Relaxed structures from a DFT study of these cases:
- a Si dangling bond (backed by two O and one Ge) with added F near the interface of SiO2 on Ge(001)
- a Si dangling bond (backed by two O and one Ge) near the interface of SiO2 on Ge(001)

They can include metastable forms and reference structures, such as a clean host or a free molecule. Learned potentials proposed many of the starting structures, and made any amorphous part.

A periodic cell (FGe96H4O71Si30, charge -1), relaxed in r2SCAN:
202
Lattice="11.3532 0 0 0 11.3532 0 -0.0758 -0.4005 28.642" pbc="T T T"
O 11.338 5.687 0.349
O 5.643 11.212 0.354
Ge 9.82 10.11 0.644
Ge 6.941 6.861 0.795
Ge 10.272 4.373 0.88
Ge 6.694 1.11 1.046
Ge 3.64 3.683 1.033
Ge 4.509 10.042 1.04
Ge 1.998 1.841 1.091
Ge 1.134 6.785 1.137
Ge 11.171 8.573 2.147
Ge 8.432 5.463 2.157
Ge 0.055 2.736 2.291
Ge 5.659 8.334 2.307
Ge 8.439 11.275 2.273
Ge 5.458 2.727 2.351
Ge 2.709 5.461 2.417
Ge 2.856 11.291 2.362
Ge 9.819 7.023 3.58
Ge 1.333 9.834 3.637
Ge 9.897 1.329 3.656
Ge 7.019 4.109 3.654
Ge 4.192 6.932 3.699
Ge 7.1 9.774 3.715
Ge 4.226 1.268 3.871
Ge 1.323 4.115 3.874
Ge 8.457 2.725 5.085
Ge 5.635 5.537 5.116
Ge 11.216 5.615 5.105
Ge 2.756 8.393 5.065
Ge 8.482 8.364 5.137
Ge 11.303 11.249 5.09
Ge 2.772 2.689 5.231
Ge 5.668 11.171 5.17
Ge 7.076 1.285 6.538
Ge 9.839 4.167 6.528
Ge 1.34 6.992 6.519
Ge 7.035 6.963 6.545
Ge 4.17 9.784 6.533
Ge 9.902 9.81 6.536
Ge 1.332 1.276 6.575
Ge 4.22 4.133 6.577
Ge 11.277 2.743 7.946
Ge 2.774 5.578 7.946
Ge 5.601 8.372 7.934
Ge 5.655 2.701 7.971
Ge 8.439 5.556 7.972
Ge 11.301 8.391 7.979
Ge 2.765 11.213 7.973
Ge 8.466 11.218 7.957
Ge 4.229 1.273 9.373
Ge 9.854 1.316 9.352
Ge 7.041 4.142 9.402
Ge 1.359 4.165 9.371
Ge 4.207 6.969 9.375
Ge 9.856 6.975 9.398
Ge 1.356 9.797 9.406
Ge 7.022 9.786 9.353
F 1.379 1.322 9.457
Ge 5.629 -0.151 10.789
Ge 11.311 -0.041 10.766
Ge 2.74 2.657 10.76
Ge 8.452 2.694 10.787
Ge 5.6 5.541 10.808
Ge 11.303 5.564 10.802
Ge 2.795 8.386 10.784
Ge 8.429 8.408 10.809
Ge 7.048 1.26 12.202
Ge 4.191 4.08 12.185
Ge 9.903 4.079 12.204
Ge 1.385 6.996 12.2
Ge 7.002 6.981 12.222
Ge 4.187 9.809 12.236
Ge 9.835 9.909 12.162
Ge 1.353 1.297 12.3
Ge 8.453 5.513 13.549
Ge 11.291 8.51 13.494
Ge 5.648 2.666 13.598
Ge 2.809 5.531 13.583
Ge 2.752 -0.158 13.694
Ge 8.41 -0.122 13.699
Ge 11.287 2.692 13.733
Ge 5.569 8.383 13.69
Ge 9.925 6.995 14.799
Ge 4.196 1.284 15.042
Ge 7.084 4.074 14.996
Ge 1.339 4.227 15.065
Ge 4.131 6.959 15.104
Ge 1.341 9.76 15.116
Ge 6.972 9.793 15.138
Ge 9.832 1.275 15.172
Ge 0.375 6.19 16.201
Ge 3.049 3.018 16.294
Ge 5.486 5.312 16.327
Ge 8.698 8.465 16.26
Ge 8.788 3.071 16.441
Ge 2.229 7.858 16.361
Ge 5.538 -0.106 16.529
Ge 11.01 10.916 16.505
H 9.877 4.129 16.609
O 4.224 4.206 16.909
O 9.953 9.544 16.853
O 6.649 0.975 17.392
O 2.443 2.336 17.832
O 6.463 5.688 17.782
O 10.849 6.062 17.76
O 8.266 7.665 17.772
H 2.514 8.186 17.825
O 4.59 10.447 17.834
O 8.365 2.733 18.145
O 5.694 8.097 18.132
O 11.287 -0.005 18.221
Si 6.933 7.088 18.451
Si 7.043 1.942 18.627
O 1.261 4.514 18.732
Si 5.161 9.394 18.928
O 5.861 2.97 18.988
Si 2.206 3.271 19.119
Si 0.138 5.587 19.158
O 8.94 10.591 19.341
Si 10.545 10.736 19.526
O 3.551 3.923 19.705
O 6.396 10.007 19.748
O 0.815 6.864 19.895
O 11.058 9.247 19.89
O 7.28 1.113 19.991
O 4.045 8.899 19.973
Si 5.071 3.737 20.143
O 10.385 4.899 20.099
O 7.261 7.021 20.059
Si 7.628 10.91 20.216
O 1.57 2.412 20.335
O 5.597 5.213 20.454
O 10.842 0.36 20.783
Si 0.492 8.183 20.774
Si 6.876 5.876 21.148
O 9.547 2.623 21.213
Si 9.568 4.238 21.315
O 8.061 4.79 21.275
O 1.853 8.879 21.318
Si 3.394 8.398 21.354
O 3.369 6.772 21.471
O 5.144 2.977 21.576
O 1.663 4.55 21.838
O 7.867 10.636 21.786
Si 10.438 1.447 21.898
Si 1.607 2.903 21.881
O 11.051 7.676 22.102
Si 2.664 5.691 22.463
O 0.36 2.169 22.578
O 6.471 6.377 22.647
O 4.185 9.072 22.597
O 2.888 2.425 22.726
O 10.303 4.61 22.716
Si 4.255 3.269 22.899
O 9.661 0.682 23.097
O 3.865 4.831 23.144
Si 8.176 0.065 23.166
O 7.164 1.306 23.384
O 1.767 6.58 23.478
O 4.855 0.139 23.554
Si 0.361 7.402 23.562
Si 4.343 10.003 23.913
O 8.323 5.354 24.135
Si 5.789 1.272 24.227
O 5.08 2.717 24.152
Si 9.908 5.148 24.182
Si 7.049 6.317 24.172
O 0.615 8.841 24.237
O 7.955 10.371 24.374
O 10.684 6.539 24.451
O 7.522 7.807 24.548
O 2.896 10.183 24.593
O 5.478 9.386 24.902
Si 7.079 9.242 25.129
Si 1.623 9.499 25.3
O 10.219 4.125 25.399
O 6.12 5.719 25.38
O 6.09 0.999 25.799
O 8.297 2.433 26.05
O 2.204 8.318 26.241
O 0.793 10.576 26.186
Si 9.201 3.677 26.581
H 9.652 7.962 26.615
O 7.488 9.284 26.703
Si 6.879 2.046 26.756
O 6.011 3.432 26.837
Si 6.531 4.973 26.786
O 8.163 4.904 26.918
Si 8.648 8.512 27.554
Si 2.44 8.352 27.836
Si 0.8 10.856 27.789
O 9.943 3.228 27.932
O 1.665 0.84 28.057
O 5.932 5.746 28.083
O 7.22 1.456 28.201
H 3.91 3.631 28.236
O 3.944 8.811 28.186
O 2.073 6.909 28.42
O 10.729 -0.328 28.528
O 8.064 7.377 28.521
O 1.452 9.505 28.46

A periodic cell (FGe96H4O71Si30, charge +1), relaxed in r2SCAN:
202
Lattice="11.3532 0 0 0 11.3532 0 -0.0758 -0.4005 28.642" pbc="T T T"
O 11.351 5.684 0.345
O 5.678 11.184 0.356
Ge 9.851 10.093 0.605
Ge 6.966 6.845 0.786
Ge 10.295 4.356 0.857
Ge 6.73 1.088 1.027
Ge 3.686 3.658 1.005
Ge 4.535 10.015 1.017
Ge 2.045 1.825 1.07
Ge 1.161 6.772 1.118
Ge 8.461 5.447 2.141
Ge 11.192 8.558 2.125
Ge 8.474 11.246 2.248
Ge 0.097 2.719 2.256
Ge 5.495 2.704 2.337
Ge 5.679 8.307 2.29
Ge 2.887 11.267 2.341
Ge 2.736 5.424 2.378
Ge 9.953 1.303 3.611
Ge 7.055 4.09 3.637
Ge 9.849 7.003 3.563
Ge 1.356 9.816 3.613
Ge 4.218 6.882 3.656
Ge 7.129 9.748 3.683
Ge 4.255 1.246 3.851
Ge 1.349 4.097 3.853
Ge 8.528 2.704 5.032
Ge 2.759 8.319 4.998
Ge 5.66 5.515 5.098
Ge 11.252 5.6 5.093
Ge 8.506 8.345 5.113
Ge 5.708 11.152 5.136
Ge 11.336 11.235 5.083
Ge 2.805 2.672 5.208
Ge 4.221 9.668 6.417
Ge 7.169 1.258 6.47
Ge 9.879 4.144 6.514
Ge 7.068 6.935 6.52
Ge 1.365 6.969 6.524
Ge 9.93 9.79 6.509
Ge 1.382 1.266 6.575
Ge 4.236 4.111 6.559
Ge 2.801 11.056 7.827
Ge 5.765 2.704 7.873
Ge 5.631 8.338 7.916
Ge 8.52 11.204 7.941
Ge 11.305 2.725 7.952
Ge 8.467 5.54 7.963
Ge 2.801 5.554 7.96
Ge 11.325 8.401 7.972
Ge 4.549 0.923 9.011
Ge 7.045 9.783 9.326
Ge 9.888 1.318 9.355
Ge 7.067 4.129 9.404
Ge 1.244 4.27 9.386
Ge 4.208 6.978 9.375
Ge 9.833 7.021 9.387
Ge 1.383 9.822 9.41
F 3.179 1.965 9.828
Ge 11.297 -0.054 10.79
Ge 8.484 2.705 10.797
Ge 5.617 5.561 10.789
Ge 11.221 5.645 10.845
Ge 2.801 8.397 10.794
Ge 8.42 8.426 10.815
Ge 5.672 11.155 10.839
Ge 2.408 3.071 11.17
Ge 7.061 1.29 12.204
Ge 9.871 4.114 12.243
Ge 1.377 7.03 12.22
Ge 6.99 7.004 12.245
Ge 9.829 9.915 12.19
Ge 4.25 4.184 12.292
Ge 4.167 9.812 12.26
Ge 1.243 1.306 12.389
Ge 11.288 8.532 13.527
Ge 5.647 2.653 13.636
Ge 8.427 5.542 13.584
Ge 2.749 -0.126 13.71
Ge 8.408 -0.087 13.724
Ge 2.794 5.605 13.656
Ge 5.559 8.406 13.724
Ge 11.207 2.732 13.814
Ge 9.911 7.019 14.825
Ge 7.061 4.097 15.019
Ge 4.18 1.299 15.081
Ge 1.327 4.253 15.104
Ge 1.325 9.802 15.137
Ge 9.78 1.303 15.248
Ge 4.127 7.018 15.179
Ge 6.977 9.814 15.155
Ge 0.36 6.222 16.234
Ge 3.034 3.04 16.335
Ge 8.693 8.487 16.293
Ge 5.479 5.339 16.358
Ge 2.206 7.909 16.412
Ge 8.745 3.11 16.5
Ge 11.003 10.95 16.545
Ge 5.537 -0.101 16.553
H 9.839 4.165 16.648
O 9.982 9.544 16.842
O 4.199 4.247 16.917
O 6.638 1.007 17.38
O 6.51 5.689 17.77
O 10.818 6.069 17.767
O 8.261 7.706 17.801
O 4.595 10.427 17.829
O 2.432 2.345 17.855
H 2.48 8.26 17.87
O 5.675 8.065 18.146
O -0.047 0.011 18.243
O 8.312 2.769 18.187
Si 6.938 7.09 18.478
Si 6.992 1.954 18.651
O 1.205 4.495 18.726
Si 5.166 9.379 18.94
O 5.79 2.963 18.984
Si 2.177 3.283 19.148
Si 0.105 5.586 19.174
O 8.952 10.652 19.335
Si 10.556 10.751 19.555
O 3.515 3.973 19.698
O 6.433 9.984 19.71
O 0.797 6.865 19.886
O 11.043 9.247 19.882
O 7.225 1.109 19.998
O 4.05 8.913 19.988
Si 5.03 3.757 20.148
O 10.34 4.907 20.1
O 7.276 7.008 20.076
Si 7.629 10.917 20.217
O 1.57 2.415 20.366
O 5.588 5.226 20.427
O 10.872 0.358 20.813
Si 0.481 8.185 20.772
O 9.549 2.607 21.212
Si 6.865 5.858 21.157
Si 9.545 4.222 21.322
O 8.03 4.752 21.284
O 1.845 8.883 21.302
Si 3.385 8.402 21.364
O 3.36 6.776 21.473
O 5.105 2.999 21.576
O 7.87 10.634 21.78
Si 10.442 1.445 21.922
Si 1.599 2.912 21.916
O 1.656 4.558 21.852
O 11.042 7.678 22.098
Si 2.657 5.702 22.477
O 0.351 2.181 22.608
O 4.169 9.075 22.61
O 10.287 4.609 22.713
O 6.453 6.354 22.652
O 2.877 2.437 22.766
Si 4.244 3.284 22.921
O 9.659 0.672 23.108
Si 8.172 0.058 23.168
O 3.857 4.846 23.165
O 7.161 1.3 23.379
O 1.758 6.597 23.484
O 4.846 0.145 23.556
Si 0.348 7.409 23.56
Si 4.331 10.013 23.92
O 8.315 5.348 24.146
Si 5.788 1.274 24.223
O 5.093 2.727 24.156
Si 9.902 5.151 24.18
Si 7.035 6.304 24.175
O 0.598 8.85 24.235
O 10.67 6.545 24.446
O 7.945 10.361 24.372
O 7.495 7.798 24.545
O 2.884 10.198 24.6
O 5.463 9.395 24.914
Si 7.063 9.236 25.123
Si 1.613 9.5 25.292
O 10.226 4.133 25.398
O 6.116 5.703 25.391
O 6.094 0.996 25.797
O 8.303 2.433 26.044
O 2.2 8.315 26.232
O 0.78 10.565 26.196
Si 9.209 3.675 26.572
H 9.639 7.902 26.593
Si 6.891 2.037 26.748
O 7.487 9.264 26.699
Si 6.539 4.959 26.788
O 6.021 3.419 26.863
O 8.172 4.899 26.936
Si 8.653 8.487 27.525
Si 2.457 8.343 27.818
Si 0.826 10.847 27.79
O 9.956 3.213 27.923
O 1.705 0.826 28.048
O 5.946 5.741 28.09
O 7.249 1.436 28.192
H 3.966 3.608 28.214
O 3.966 8.794 28.168
O 2.1 6.899 28.413
O 1.481 9.496 28.467
O 10.774 -0.322 28.569
O 8.087 7.407 28.567

A periodic cell (FGe96H4O71Si30, charge +1), relaxed in r2SCAN:
202
Lattice="11.3532 0 0 0 11.3532 0 -0.0758 -0.4005 28.642" pbc="T T T"
O 5.624 11.19 0.345
O 11.331 5.662 0.355
Ge 9.817 10.092 0.598
Ge 6.915 6.851 0.794
Ge 10.252 4.354 0.861
Ge 6.679 1.091 1.016
Ge 3.607 3.678 0.998
Ge 4.49 10.024 1.026
Ge 1.978 1.83 1.075
Ge 1.124 6.771 1.12
Ge 8.418 5.45 2.137
Ge 11.152 8.552 2.118
Ge 8.415 11.233 2.236
Ge 0.03 2.714 2.272
Ge 5.417 2.709 2.3
Ge 5.63 8.316 2.305
Ge 2.838 11.278 2.348
Ge 2.7 5.452 2.407
Ge 9.868 1.294 3.613
Ge 6.954 4.101 3.585
Ge 9.813 7.001 3.565
Ge 1.319 9.798 3.606
Ge 4.174 6.924 3.707
Ge 7.079 9.752 3.7
Ge 1.306 4.096 3.848
Ge 4.209 1.262 3.854
Ge 8.344 2.664 4.974
Ge 11.273 11.2 5.049
Ge 5.634 5.532 5.107
Ge 11.218 5.588 5.094
Ge 8.47 8.34 5.114
Ge 2.726 8.37 5.074
Ge 2.772 2.705 5.216
Ge 5.645 11.158 5.152
Ge 9.689 4.141 6.365
Ge 1.37 1.206 6.51
Ge 7.049 1.255 6.536
Ge 7.049 6.947 6.547
Ge 1.322 6.97 6.548
Ge 4.168 9.764 6.529
Ge 9.889 9.774 6.519
Ge 4.236 4.124 6.575
Ge 10.91 2.409 7.573
Ge 2.881 5.644 7.945
Ge 5.63 8.382 7.936
Ge 8.431 11.15 7.938
Ge 5.656 2.699 7.974
Ge 8.462 5.532 7.981
Ge 11.307 8.403 7.989
Ge 2.777 11.195 7.981
F 0.319 3.765 8.673
Ge 9.804 1.215 9.361
Ge 4.222 1.273 9.373
Ge 7.055 4.132 9.405
Ge 4.265 7.023 9.405
Ge 9.908 6.959 9.409
Ge 1.37 9.812 9.423
Ge 7.022 9.775 9.37
Ge 1.72 4.49 9.747
Ge 5.644 -0.136 10.802
Ge 11.31 -0.069 10.794
Ge 8.501 2.718 10.786
Ge 5.65 5.565 10.818
Ge 2.838 8.433 10.817
Ge 8.459 8.401 10.808
Ge 2.868 2.664 10.887
Ge 0.001 5.698 10.979
Ge 7.082 1.288 12.197
Ge 9.947 4.095 12.23
Ge 9.845 9.91 12.197
Ge 1.359 1.307 12.292
Ge 4.277 4.138 12.268
Ge 7.04 6.998 12.257
Ge 1.447 7.119 12.322
Ge 4.235 9.834 12.272
Ge 5.711 2.676 13.643
Ge 8.492 5.531 13.574
Ge 2.849 5.577 13.64
Ge -0.028 8.596 13.587
Ge 2.783 -0.133 13.7
Ge 8.43 -0.086 13.713
Ge 5.612 8.405 13.726
Ge -0.032 2.715 13.753
Ge 9.952 7.026 14.825
Ge 7.133 4.096 15.031
Ge 4.221 1.307 15.057
Ge 1.376 4.251 15.091
Ge 9.863 1.297 15.19
Ge 4.183 6.992 15.157
Ge 1.391 9.827 15.187
Ge 7.013 9.822 15.165
Ge 0.4 6.214 16.224
Ge 3.084 3.041 16.322
Ge 8.732 8.493 16.299
Ge 5.536 5.335 16.361
Ge 2.262 7.884 16.397
Ge 5.558 -0.092 16.548
Ge 8.828 3.09 16.477
H 9.922 4.141 16.644
Ge 11.043 10.961 16.553
O 10.032 9.544 16.836
O 4.257 4.238 16.914
O 6.657 1.016 17.376
O 2.46 2.347 17.834
O 6.543 5.709 17.782
O 10.854 6.064 17.757
O 8.301 7.719 17.813
O 4.609 10.442 17.825
H 2.55 8.198 17.861
O 5.715 8.097 18.134
O 8.386 2.733 18.16
O 11.296 0.04 18.255
Si 6.969 7.114 18.48
Si 7.046 1.96 18.639
O 1.263 4.517 18.718
Si 5.175 9.393 18.936
O 5.873 3 18.982
Si 2.208 3.28 19.131
Si 0.141 5.586 19.166
O 8.948 10.624 19.332
Si 10.55 10.753 19.555
O 3.557 3.934 19.698
O 6.414 10.011 19.742
O 0.814 6.874 19.88
O 11.057 9.254 19.875
O 7.264 1.119 19.992
O 4.05 8.9 19.965
Si 5.078 3.762 20.144
O 10.383 4.894 20.094
O 7.285 7.041 20.082
Si 7.637 10.921 20.222
O 1.567 2.419 20.337
O 5.603 5.245 20.424
O 10.849 0.356 20.82
Si 0.49 8.191 20.766
O 9.551 2.62 21.219
Si 6.88 5.88 21.152
Si 9.566 4.236 21.316
O 8.058 4.786 21.265
O 1.851 8.889 21.3
Si 3.391 8.404 21.35
O 3.363 6.779 21.466
O 5.159 3.014 21.578
O 1.665 4.559 21.83
O 7.888 10.647 21.786
Si 10.442 1.455 21.926
Si 1.611 2.912 21.887
O 11.046 7.678 22.088
Si 2.661 5.701 22.464
O 0.367 2.183 22.591
O 6.461 6.364 22.649
O 4.177 9.083 22.591
O 2.901 2.435 22.714
O 10.297 4.618 22.715
Si 4.26 3.288 22.901
O 9.662 0.696 23.124
Si 8.179 0.071 23.176
O 3.862 4.846 23.15
O 7.157 1.304 23.385
O 4.84 0.149 23.549
O 1.757 6.589 23.474
Si 0.349 7.407 23.551
Si 4.33 10.013 23.908
O 8.314 5.348 24.144
Si 5.779 1.277 24.22
O 5.084 2.729 24.152
Si 9.902 5.155 24.18
Si 7.038 6.31 24.172
O 0.6 8.848 24.224
O 10.67 6.55 24.444
O 7.951 10.368 24.376
O 7.503 7.801 24.545
O 2.885 10.189 24.595
O 5.465 9.395 24.898
Si 7.063 9.241 25.116
Si 1.609 9.499 25.285
O 10.214 4.139 25.405
O 6.111 5.711 25.385
O 6.075 0.999 25.796
O 8.28 2.443 26.042
O 2.186 8.314 26.231
O 0.772 10.565 26.186
Si 9.188 3.682 26.571
H 9.597 7.862 26.608
Si 6.867 2.044 26.746
O 7.471 9.268 26.697
Si 6.52 4.967 26.785
O 5.999 3.428 26.864
O 8.152 4.907 26.94
Si 8.622 8.479 27.53
Si 2.423 8.338 27.82
Si 0.794 10.844 27.781
O 9.926 3.211 27.925
O 1.663 0.829 28.051
O 5.917 5.75 28.083
O 7.221 1.438 28.19
H 3.873 3.635 28.205
O 3.929 8.781 28.187
O 2.054 6.893 28.407
O 1.445 9.494 28.463
O 10.737 -0.327 28.553
O 8.036 7.431 28.596

A periodic cell (FGe96H4O71Si30, charge -1), relaxed in r2SCAN:
202
Lattice="11.3532 0 0 0 11.3532 0 -0.0758 -0.4005 28.642" pbc="T T T"
O 11.342 5.697 0.32
O 5.644 11.226 0.335
Ge 9.799 10.121 0.641
Ge 6.946 6.874 0.78
Ge 10.273 4.391 0.87
Ge 6.685 1.124 1.041
Ge 3.612 3.718 1.003
Ge 4.507 10.064 1.026
Ge 1.98 1.873 1.063
Ge 1.119 6.8 1.127
Ge 8.432 5.48 2.139
Ge 11.155 8.588 2.133
Ge 2.851 -0.023 2.329
Ge 5.425 2.75 2.315
Ge 0.048 2.758 2.29
Ge 5.662 8.355 2.288
Ge 8.426 11.289 2.276
Ge 2.696 5.483 2.416
Ge 9.878 1.356 3.645
Ge 6.987 4.128 3.595
Ge 9.814 7.033 3.573
Ge 1.321 9.883 3.583
Ge 4.18 6.973 3.679
Ge 7.089 9.786 3.719
Ge 4.212 1.294 3.861
Ge 1.315 4.134 3.881
Ge 8.396 2.745 5.032
Ge 2.717 8.444 5.016
Ge 5.637 5.565 5.069
Ge 11.21 5.637 5.118
Ge 8.478 8.376 5.136
Ge 11.291 11.265 5.062
Ge 2.775 2.71 5.241
Ge 5.658 11.197 5.17
Ge 7.08 1.294 6.542
Ge 4.267 4.15 6.547
Ge 9.789 4.148 6.477
Ge 1.367 7.021 6.508
Ge 7.026 6.966 6.535
Ge 4.163 9.786 6.513
Ge 9.911 9.827 6.526
Ge 1.33 1.265 6.565
Ge 11.25 2.726 7.872
Ge 2.836 5.583 7.894
Ge 5.598 8.386 7.932
Ge 5.663 2.722 7.966
Ge 8.454 5.58 7.966
Ge 11.286 8.393 7.973
Ge 2.753 11.197 7.958
Ge 8.488 11.232 7.956
Ge 0.603 4.939 8.57
Ge 4.212 1.266 9.344
Ge 9.907 1.325 9.348
Ge 6.996 9.838 9.342
Ge 7.07 4.144 9.399
Ge 4.212 6.966 9.37
Ge 9.8 7.046 9.44
Ge 1.351 9.803 9.409
F 1.798 3.536 10.352
Ge 5.605 -0.135 10.802
Ge 11.3 -0.081 10.796
Ge 8.496 2.703 10.793
Ge 5.629 5.545 10.8
Ge 11.251 5.606 10.81
Ge 2.801 8.381 10.789
Ge 8.369 8.467 10.82
Ge 3.003 2.45 11.095
Ge 7.082 1.256 12.194
Ge 9.935 4.085 12.221
Ge 1.39 6.971 12.193
Ge 7.013 6.975 12.249
Ge 9.839 9.888 12.199
Ge 4.329 4.097 12.301
Ge 4.208 9.773 12.251
Ge 1.37 1.163 12.379
Ge -0.019 8.5 13.512
Ge 2.816 5.514 13.592
Ge 8.473 5.499 13.569
Ge 8.429 -0.12 13.719
Ge 5.748 2.641 13.675
Ge 11.314 2.668 13.723
Ge 5.586 8.361 13.717
Ge 2.787 11.101 13.764
Ge 9.946 6.993 14.802
Ge 4.222 1.264 15.055
Ge 7.143 4.079 15.066
Ge 1.356 4.196 15.068
Ge 4.141 6.933 15.119
Ge 9.865 1.266 15.186
Ge 1.356 9.715 15.187
Ge 6.991 9.781 15.156
Ge 0.381 6.157 16.203
Ge 3.064 2.996 16.305
Ge 8.718 8.453 16.274
Ge 5.497 5.294 16.355
Ge 2.243 7.801 16.399
Ge 5.563 -0.111 16.55
Ge 8.848 3.058 16.487
Ge 11.024 10.905 16.54
H 9.953 4.093 16.675
O 4.234 4.183 16.925
O 9.952 9.544 16.887
O 6.669 0.977 17.408
O 2.447 2.319 17.84
O 6.447 5.686 17.821
O 10.851 6.031 17.759
O 8.282 7.631 17.773
H 2.537 8.101 17.867
O 4.604 10.454 17.852
O 5.722 8.114 18.133
O 8.406 2.703 18.182
O 11.282 0 18.252
Si 6.941 7.087 18.465
Si 7.064 1.936 18.65
O 1.281 4.509 18.736
Si 5.169 9.394 18.944
O 5.894 2.982 18.999
Si 2.217 3.259 19.127
Si 0.145 5.571 19.162
O 8.931 10.588 19.358
Si 10.536 10.732 19.551
O 3.567 3.9 19.711
O 6.387 10.004 19.79
O 0.809 6.859 19.888
O 11.044 9.239 19.904
O 7.273 1.107 20.017
O 4.041 8.88 19.966
O 10.397 4.875 20.103
O 7.262 7.028 20.074
Si 5.088 3.734 20.154
Si 7.625 10.905 20.244
O 1.569 2.407 20.34
O 5.598 5.214 20.471
O 10.832 0.352 20.811
Si 0.487 8.172 20.777
O 9.541 2.618 21.237
Si 6.88 5.879 21.16
Si 9.572 4.234 21.325
O 8.069 4.796 21.277
O 1.85 8.871 21.312
Si 3.391 8.392 21.353
O 3.368 6.767 21.474
O 5.158 2.973 21.586
O 1.668 4.547 21.84
O 7.882 10.632 21.809
Si 10.436 1.445 21.923
Si 1.61 2.9 21.886
O 11.054 7.656 22.104
Si 2.667 5.686 22.469
O 0.365 2.169 22.588
O 4.179 9.076 22.592
O 2.895 2.421 22.723
O 10.309 4.615 22.721
O 6.475 6.382 22.656
Si 4.261 3.266 22.903
O 9.665 0.686 23.128
O 3.87 4.827 23.147
Si 8.179 0.067 23.189
O 7.164 1.307 23.393
O 1.772 6.576 23.485
O 4.856 0.139 23.553
Si 0.365 7.396 23.567
Si 4.334 10.007 23.91
O 8.329 5.363 24.138
Si 5.788 1.27 24.233
O 5.078 2.715 24.161
Si 9.913 5.149 24.189
Si 7.05 6.32 24.181
O 0.614 8.843 24.226
O 7.949 10.374 24.395
O 10.692 6.537 24.462
O 7.515 7.81 24.563
O 2.886 10.193 24.584
O 5.465 9.385 24.9
Si 7.064 9.245 25.141
Si 1.613 9.508 25.293
O 10.22 4.12 25.399
O 6.119 5.712 25.38
O 6.088 0.994 25.805
O 8.297 2.428 26.045
O 2.195 8.33 26.236
O 0.776 10.585 26.172
Si 9.2 3.67 26.58
H 9.652 8.02 26.595
O 7.458 9.292 26.716
Si 6.882 2.043 26.757
O 6.01 3.426 26.839
Si 6.53 4.968 26.788
O 8.162 4.897 26.915
Si 8.639 8.527 27.548
Si 2.432 8.371 27.831
Si 0.779 10.87 27.775
O 9.943 3.224 27.932
O 1.633 0.863 28.035
O 5.928 5.743 28.081
O 7.234 1.458 28.201
H 3.883 3.68 28.21
O 3.937 8.832 28.174
O 2.071 6.93 28.421
O 10.705 -0.323 28.511
O 8.078 7.352 28.479
O 1.444 9.527 28.45
